Relaxed surfaces of V3Co2B4 (Immm)

Miller indices refer to the conventional cell with roughly a = 3.0 Å, b = 18.3 Å, c = 2.9 Å. A slab's termination, or an adsorbate's site, needn't be the most stable one. Unless it was free, the lattice is the bulk crystal's, which may come from another functional.

A (010) slab (8 B, 4 Co and 6 V atoms, net moment 0.5 μB), relaxed in RPBE:
18
Lattice="2.9913 0 0 0 3.0724 0 0 0 31.4726" pbc="T T F"
Co 0 0 7.332
V 1.496 1.536 8.691
B 0 0 9.442
B 1.496 0 10.337
V 0 1.536 11.21
B 1.496 0 12.087
B 0 0 13.004
V 1.496 1.536 13.707
Co 0 0 15.149
Co 1.496 1.536 16.324
V 0 0 17.765
B 1.496 1.536 18.469
B 0 1.536 19.386
V 1.496 0 20.263
B 0 1.536 21.136
B 1.496 1.536 22.031
V 0 0 22.781
Co 1.496 1.536 24.141

A (010) slab with O added as an adsorbate (32 B, 16 Co, 1 O and 24 V atoms, net moment 1.8 μB), relaxed in RPBE with the first 56 atoms held:
73
Lattice="0 6.1448 0 -5.9825 -3.0724 0 0 0 31.4726" pbc="T T F"
Co -2.991 0 6.082
Co 0 0 6.082
Co -2.991 3.072 6.082
Co 0 3.072 6.082
V -4.487 -1.536 7.441
V -4.487 1.536 7.441
V -1.496 1.536 7.441
V -1.496 4.609 7.441
B -2.991 0 8.192
B 0 0 8.192
B -2.991 3.072 8.192
B 0 3.072 8.192
B -4.487 0 9.087
B -1.496 0 9.087
B -4.487 3.072 9.087
B -1.496 3.072 9.087
V -2.991 -1.536 9.96
V -2.991 1.536 9.96
V 0 1.536 9.96
V 0 4.609 9.96
B -4.487 0 10.837
B -1.496 0 10.837
B -4.487 3.072 10.837
B -1.496 3.072 10.837
B -2.991 0 11.754
B 0 0 11.754
B -2.991 3.072 11.754
B 0 3.072 11.754
V -4.487 -1.536 12.457
V -4.487 1.536 12.457
V -1.496 1.536 12.457
V -1.496 4.609 12.457
Co -2.991 0 13.899
Co 0 0 13.899
Co -2.991 3.072 13.899
Co 0 3.072 13.899
Co -4.487 -1.536 15.074
Co -4.487 1.536 15.074
Co -1.496 1.536 15.074
Co -1.496 4.609 15.074
V -2.991 0 16.515
V 0 0 16.515
V -2.991 3.072 16.515
V 0 3.072 16.515
B -4.487 -1.536 17.219
B -4.487 1.536 17.219
B -1.496 1.536 17.219
B -1.496 4.609 17.219
B -2.991 -1.536 18.136
B -2.991 1.536 18.136
B 0 1.536 18.136
B 0 4.609 18.136
V -4.487 0 19.013
V -1.496 0 19.013
V -4.487 3.072 19.013
V -1.496 3.072 19.013
B -2.995 -1.521 19.886
B -2.995 1.521 19.886
B -0.004 1.532 19.886
B -0.004 4.613 19.886
B -4.491 -1.539 20.788
B -4.491 1.539 20.788
B -1.503 1.521 20.788
B -1.503 4.624 20.788
V -0.009 0 21.525
V -2.982 3.072 21.481
V -0.033 3.072 21.51
V -3.028 0 21.604
Co -4.417 -1.694 22.904
Co -4.417 1.694 22.904
Co -1.457 1.671 22.883
Co -1.457 4.473 22.883
O -3.594 0 23.409

A (010) slab with O added as an adsorbate (32 B, 16 Co, 1 O and 24 V atoms, net moment 3.3 μB), relaxed in RPBE with the first 56 atoms held:
73
Lattice="0 6.1448 0 -5.9825 -3.0724 0 0 0 31.4726" pbc="T T F"
Co -2.991 0 6.082
Co 0 0 6.082
Co -2.991 3.072 6.082
Co 0 3.072 6.082
V -4.487 -1.536 7.441
V -4.487 1.536 7.441
V -1.496 1.536 7.441
V -1.496 4.609 7.441
B -2.991 0 8.192
B 0 0 8.192
B -2.991 3.072 8.192
B 0 3.072 8.192
B -4.487 0 9.087
B -1.496 0 9.087
B -4.487 3.072 9.087
B -1.496 3.072 9.087
V -2.991 -1.536 9.96
V -2.991 1.536 9.96
V 0 1.536 9.96
V 0 4.609 9.96
B -4.487 0 10.837
B -1.496 0 10.837
B -4.487 3.072 10.837
B -1.496 3.072 10.837
B -2.991 0 11.754
B 0 0 11.754
B -2.991 3.072 11.754
B 0 3.072 11.754
V -4.487 -1.536 12.457
V -4.487 1.536 12.457
V -1.496 1.536 12.457
V -1.496 4.609 12.457
Co -2.991 0 13.899
Co 0 0 13.899
Co -2.991 3.072 13.899
Co 0 3.072 13.899
Co -4.487 -1.536 15.074
Co -4.487 1.536 15.074
Co -1.496 1.536 15.074
Co -1.496 4.609 15.074
V -2.991 0 16.515
V 0 0 16.515
V -2.991 3.072 16.515
V 0 3.072 16.515
B -4.487 -1.536 17.219
B -4.487 1.536 17.219
B -1.496 1.536 17.219
B -1.496 4.609 17.219
B -2.991 -1.536 18.136
B -2.991 1.536 18.136
B 0 1.536 18.136
B 0 4.609 18.136
V -4.487 0 19.013
V -1.496 0 19.013
V -4.487 3.072 19.013
V -1.496 3.072 19.013
B -2.991 -1.536 19.89
B -2.991 1.536 19.89
B 0 1.534 19.882
B 0 4.611 19.882
B -4.489 -1.543 20.792
B -4.489 1.543 20.792
B -1.494 1.53 20.792
B -1.494 4.615 20.792
V -3.028 0 21.519
V 0 0 21.505
V -2.954 3.072 21.519
V 0 3.072 21.481
Co -4.518 -1.572 22.929
Co -1.464 1.501 22.929
Co -4.518 1.572 22.929
Co -1.464 4.644 22.929
O 0 0 23.435

A (010) slab with O added as an adsorbate (32 B, 16 Co, 1 O and 24 V atoms, net moment 1.5 μB), relaxed in RPBE with the first 56 atoms held:
73
Lattice="0 6.1448 0 -5.9825 -3.0724 0 0 0 31.4726" pbc="T T F"
Co -2.991 0 6.082
Co 0 0 6.082
Co -2.991 3.072 6.082
Co 0 3.072 6.082
V -4.487 -1.536 7.441
V -4.487 1.536 7.441
V -1.496 1.536 7.441
V -1.496 4.609 7.441
B -2.991 0 8.192
B 0 0 8.192
B -2.991 3.072 8.192
B 0 3.072 8.192
B -4.487 0 9.087
B -1.496 0 9.087
B -4.487 3.072 9.087
B -1.496 3.072 9.087
V -2.991 -1.536 9.96
V -2.991 1.536 9.96
V 0 1.536 9.96
V 0 4.609 9.96
B -4.487 0 10.837
B -1.496 0 10.837
B -4.487 3.072 10.837
B -1.496 3.072 10.837
B -2.991 0 11.754
B 0 0 11.754
B -2.991 3.072 11.754
B 0 3.072 11.754
V -4.487 -1.536 12.457
V -4.487 1.536 12.457
V -1.496 1.536 12.457
V -1.496 4.609 12.457
Co -2.991 0 13.899
Co 0 0 13.899
Co -2.991 3.072 13.899
Co 0 3.072 13.899
Co -4.487 -1.536 15.074
Co -4.487 1.536 15.074
Co -1.496 1.536 15.074
Co -1.496 4.609 15.074
V -2.991 0 16.515
V 0 0 16.515
V -2.991 3.072 16.515
V 0 3.072 16.515
B -4.487 -1.536 17.219
B -4.487 1.536 17.219
B -1.496 1.536 17.219
B -1.496 4.609 17.219
B -2.991 -1.536 18.136
B -2.991 1.536 18.136
B 0 1.536 18.136
B 0 4.609 18.136
V -4.487 0 19.013
V -1.496 0 19.013
V -4.487 3.072 19.013
V -1.496 3.072 19.013
B -5.98 -1.545 19.888
B -2.994 -1.528 19.888
B -5.98 1.545 19.888
B -2.994 1.528 19.888
B -4.487 -1.536 20.788
B -4.487 1.536 20.788
B -1.496 1.57 20.763
B -1.496 4.575 20.763
V -5.922 0 21.509
V -3.052 3.072 21.509
V -2.907 0 21.602
V -0.084 0 21.602
Co -4.487 -1.536 22.884
Co -4.487 1.536 22.884
Co -1.496 1.835 22.854
Co -1.496 4.31 22.854
O -1.496 0 23.159

A (010) slab with CO added as an adsorbate (32 B, 1 C, 16 Co, 1 O and 24 V atoms, net moment 0.7 μB), relaxed in RPBE with the first 56 atoms held:
74
Lattice="0 6.1448 0 -5.9825 -3.0724 0 0 0 31.4726" pbc="T T F"
Co -2.991 0 6.082
Co 0 0 6.082
Co -2.991 3.072 6.082
Co 0 3.072 6.082
V -4.487 -1.536 7.441
V -4.487 1.536 7.441
V -1.496 1.536 7.441
V -1.496 4.609 7.441
B -2.991 0 8.192
B 0 0 8.192
B -2.991 3.072 8.192
B 0 3.072 8.192
B -4.487 0 9.087
B -1.496 0 9.087
B -4.487 3.072 9.087
B -1.496 3.072 9.087
V -2.991 -1.536 9.96
V -2.991 1.536 9.96
V 0 1.536 9.96
V 0 4.609 9.96
B -4.487 0 10.837
B -1.496 0 10.837
B -4.487 3.072 10.837
B -1.496 3.072 10.837
B -2.991 0 11.754
B 0 0 11.754
B -2.991 3.072 11.754
B 0 3.072 11.754
V -4.487 -1.536 12.457
V -4.487 1.536 12.457
V -1.496 1.536 12.457
V -1.496 4.609 12.457
Co -2.991 0 13.899
Co 0 0 13.899
Co -2.991 3.072 13.899
Co 0 3.072 13.899
Co -4.487 -1.536 15.074
Co -4.487 1.536 15.074
Co -1.496 1.536 15.074
Co -1.496 4.609 15.074
V -2.991 0 16.515
V 0 0 16.515
V -2.991 3.072 16.515
V 0 3.072 16.515
B -4.487 -1.536 17.219
B -4.487 1.536 17.219
B -1.496 1.536 17.219
B -1.496 4.609 17.219
B -2.991 -1.536 18.136
B -2.991 1.536 18.136
B 0 1.536 18.136
B 0 4.609 18.136
V -4.487 0 19.013
V -1.496 0 19.013
V -4.487 3.072 19.013
V -1.496 3.072 19.013
B -5.979 -1.536 19.887
B -2.995 -1.536 19.887
B -2.991 1.536 19.883
B 0 4.608 19.883
B -4.487 -1.537 20.796
B -4.487 1.536 20.783
B -1.492 1.536 20.775
B -1.499 4.608 20.775
V -2.978 0.012 21.522
V -2.978 3.061 21.522
V -0.013 3.084 21.522
V -0.014 6.133 21.522
Co -4.486 -1.539 22.928
Co -4.487 1.546 22.899
Co -1.471 1.538 22.896
Co -1.52 4.609 22.896
C -4.482 -1.382 24.69
O -4.478 -1.28 25.85

A (010) slab with CO added as an adsorbate (32 B, 1 C, 16 Co, 1 O and 24 V atoms, net moment 0.7 μB), relaxed in RPBE with the first 56 atoms held:
74
Lattice="0 6.1448 0 -5.9825 -3.0724 0 0 0 31.4726" pbc="T T F"
Co -2.991 0 6.082
Co 0 0 6.082
Co -2.991 3.072 6.082
Co 0 3.072 6.082
V -4.487 -1.536 7.441
V -4.487 1.536 7.441
V -1.496 1.536 7.441
V -1.496 4.609 7.441
B -2.991 0 8.192
B 0 0 8.192
B -2.991 3.072 8.192
B 0 3.072 8.192
B -4.487 0 9.087
B -1.496 0 9.087
B -4.487 3.072 9.087
B -1.496 3.072 9.087
V -2.991 -1.536 9.96
V -2.991 1.536 9.96
V 0 1.536 9.96
V 0 4.609 9.96
B -4.487 0 10.837
B -1.496 0 10.837
B -4.487 3.072 10.837
B -1.496 3.072 10.837
B -2.991 0 11.754
B 0 0 11.754
B -2.991 3.072 11.754
B 0 3.072 11.754
V -4.487 -1.536 12.457
V -4.487 1.536 12.457
V -1.496 1.536 12.457
V -1.496 4.609 12.457
Co -2.991 0 13.899
Co 0 0 13.899
Co -2.991 3.072 13.899
Co 0 3.072 13.899
Co -4.487 -1.536 15.074
Co -4.487 1.536 15.074
Co -1.496 1.536 15.074
Co -1.496 4.609 15.074
V -2.991 0 16.515
V 0 0 16.515
V -2.991 3.072 16.515
V 0 3.072 16.515
B -4.487 -1.536 17.219
B -4.487 1.536 17.219
B -1.496 1.536 17.219
B -1.496 4.609 17.219
B -2.991 -1.536 18.136
B -2.991 1.536 18.136
B 0 1.536 18.136
B 0 4.609 18.136
V -4.487 0 19.013
V -1.496 0 19.013
V -4.487 3.072 19.013
V -1.496 3.072 19.013
B -5.978 -1.531 19.885
B -2.996 -1.531 19.885
B -5.978 1.531 19.885
B -2.996 1.531 19.885
B -4.487 -1.546 20.799
B -4.487 1.541 20.807
B -1.497 1.538 20.774
B -1.494 4.61 20.774
V -2.986 -0.002 21.528
V -0.028 0 21.503
V -2.962 3.072 21.503
V -0.006 3.071 21.528
Co -4.488 -1.635 22.875
Co -1.449 1.536 22.891
Co -4.486 1.735 22.9
Co -1.545 4.606 22.891
C -4.485 -0.054 23.746
O -4.486 0.748 24.682
